Relaxed structures: R-3c Ga2O3(01-12) on R-3 MgTiO3(01-12)

1 cell of Ga2O3(01-12) on 1 of MgTiO3(01-12), with [2-1-10] along [2-1-10]; the film is strained by +2.4% and +1.2% in the plane and −1.7% along its normal. The learned potential PET-MAD placed the film on the substrate, for up to three pairs of terminations. DFT then relaxed up to 6 Å on each side of the interface, with the rest of the substrate held and the rest of the film rigid, and the same atoms of each slab alone.

The interface (20 Ga, 10 Mg, 60 O and 10 Ti atoms), relaxed in r2SCAN+rVV10:
100
Lattice="5.0446 0 0 0 5.4458 0 0 0 48" pbc="T T F"
O 4.338 3.89 6.574
O 3.439 1.094 6.699
Mg 2.654 2.95 7.005
Ti 4.856 0.079 7.099
O 1.063 1.642 7.57
O 1.584 4.521 7.722
Ti 2.415 0.558 8.453
Mg 0.066 3.153 8.464
O 4.203 5.251 8.822
O 3.238 2.476 8.944
O 1.809 0.663 10.207
O 0.849 3.347 10.345
Ti 2.535 2.595 10.64
Mg 5.041 5.286 10.661
O 3.511 3.998 11.38
O 4.061 1.432 11.466
Mg 2.522 0.131 12.191
Ti 0 2.844 12.197
O 1.681 2.078 12.486
O 0.697 4.775 12.601
O 4.348 2.989 13.926
O 3.364 0.241 14.041
Mg 2.522 2.188 14.336
Ti 0 4.92 14.33
O 0.984 0.886 15.06
O 1.538 3.769 15.158
Mg 0 2.467 15.883
Ti 2.522 5.181 15.888
O 4.203 4.414 16.177
O 3.219 1.666 16.292
O 1.826 5.325 17.617
O 0.842 2.578 17.732
Ti 2.522 1.811 18.021
Mg 0 4.525 18.027
O 3.504 3.214 18.751
O 4.06 0.659 18.853
Ti 5.042 2.061 19.581
Mg 2.526 4.802 19.582
O 1.677 1.308 19.87
O 0.694 4.003 19.983
O 4.347 2.216 21.304
O 3.367 4.885 21.436
Mg 2.509 1.434 21.737
Ti 0.021 4.133 21.704
O 0.968 0.108 22.426
O 1.528 3.027 22.538
Mg 5.006 1.653 23.267
Ti 2.524 4.452 23.266
O 3.181 0.876 23.634
O 4.202 3.645 23.613
O 1.719 4.501 24.988
O 0.751 1.823 25.09
Ga 2.517 1.133 25.373
Ga 5.033 3.715 25.397
O 3.512 2.579 26.132
O 4.05 5.253 26.103
Ga 0.023 1.281 26.84
Ga 2.531 4.083 26.869
O 1.792 0.55 27.188
O 0.797 3.311 27.209
O 4.312 1.484 28.586
O 3.324 4.214 28.609
Ga 2.559 0.731 28.946
Ga 0.033 3.454 28.941
O 1.567 2.22 29.675
O 1.027 4.949 29.677
Ga 0.036 0.993 30.406
Ga 2.56 3.716 30.405
O 3.324 0.236 30.749
O 4.315 2.956 30.748
O 0.804 1.159 32.159
O 1.793 3.882 32.158
Ga 2.558 0.4 32.502
Ga 0.038 3.123 32.501
O 3.553 1.892 33.237
O 4.089 4.614 33.239
Ga 0.038 0.662 33.976
Ga 2.559 3.385 33.977
O 0.802 2.627 34.32
O 1.793 5.348 34.319
O 4.315 0.827 35.729
O 3.327 3.551 35.73
Ga 2.56 0.069 36.072
Ga 0.036 2.791 36.073
O 1.567 1.56 36.81
O 1.03 4.283 36.808
Ga 0.042 0.333 37.535
Ga 2.554 3.056 37.535
O 4.302 2.299 37.918
O 3.341 5.023 37.919
O 0.838 0.477 39.239
O 1.759 3.2 39.241
Ga 5.032 2.464 39.692
Ga 2.61 5.188 39.693
O 3.536 1.268 40.489
O 4.108 3.989 40.492
Ga 0.218 0.038 41.016
Ga 2.38 2.76 41.016
O 0.795 1.842 41.435
O 1.803 4.566 41.433

The strained slab of R-3c Ga2O3(01-12) alone (20 Ga and 30 O atoms), relaxed in r2SCAN+rVV10:
50
Lattice="5.0446 0 0 0 5.4458 0 0 0 30.24" pbc="T T F"
O 0.804 1.931 6.948
O 1.788 4.654 6.948
Ga 2.382 1.008 7.357
Ga 0.209 3.731 7.357
O 3.538 2.513 7.876
O 4.098 5.236 7.876
Ga 5.033 1.308 8.673
Ga 2.604 4.031 8.673
O 1.757 0.589 9.135
O 0.834 3.312 9.135
O 4.3 1.475 10.442
O 3.337 4.2 10.442
Ga 2.552 0.729 10.835
Ga 0.04 3.451 10.835
O 1.561 2.216 11.575
O 1.029 4.939 11.575
Ga 0.034 0.986 12.279
Ga 2.558 3.708 12.279
O 3.322 0.228 12.623
O 4.313 2.949 12.622
O 0.802 1.152 14.033
O 1.791 3.874 14.032
Ga 2.556 0.392 14.376
Ga 0.036 3.116 14.374
O 3.55 1.884 15.111
O 4.087 4.607 15.113
Ga 0.035 0.654 15.85
Ga 2.556 3.377 15.85
O 0.799 2.62 16.194
O 1.791 5.34 16.193
O 4.313 0.82 17.603
O 3.324 3.543 17.604
Ga 2.558 0.061 17.945
Ga 0.033 2.784 17.947
O 1.565 1.552 18.684
O 1.028 4.276 18.682
Ga 0.04 0.325 19.409
Ga 2.551 3.049 19.409
O 4.3 2.292 19.792
O 3.339 5.016 19.793
O 0.836 0.469 21.113
O 1.757 3.193 21.115
Ga 5.03 2.456 21.566
Ga 2.607 5.18 21.567
O 3.534 1.26 22.363
O 4.106 3.982 22.365
Ga 0.215 0.031 22.89
Ga 2.377 2.753 22.89
O 0.792 1.834 23.309
O 1.801 4.559 23.307
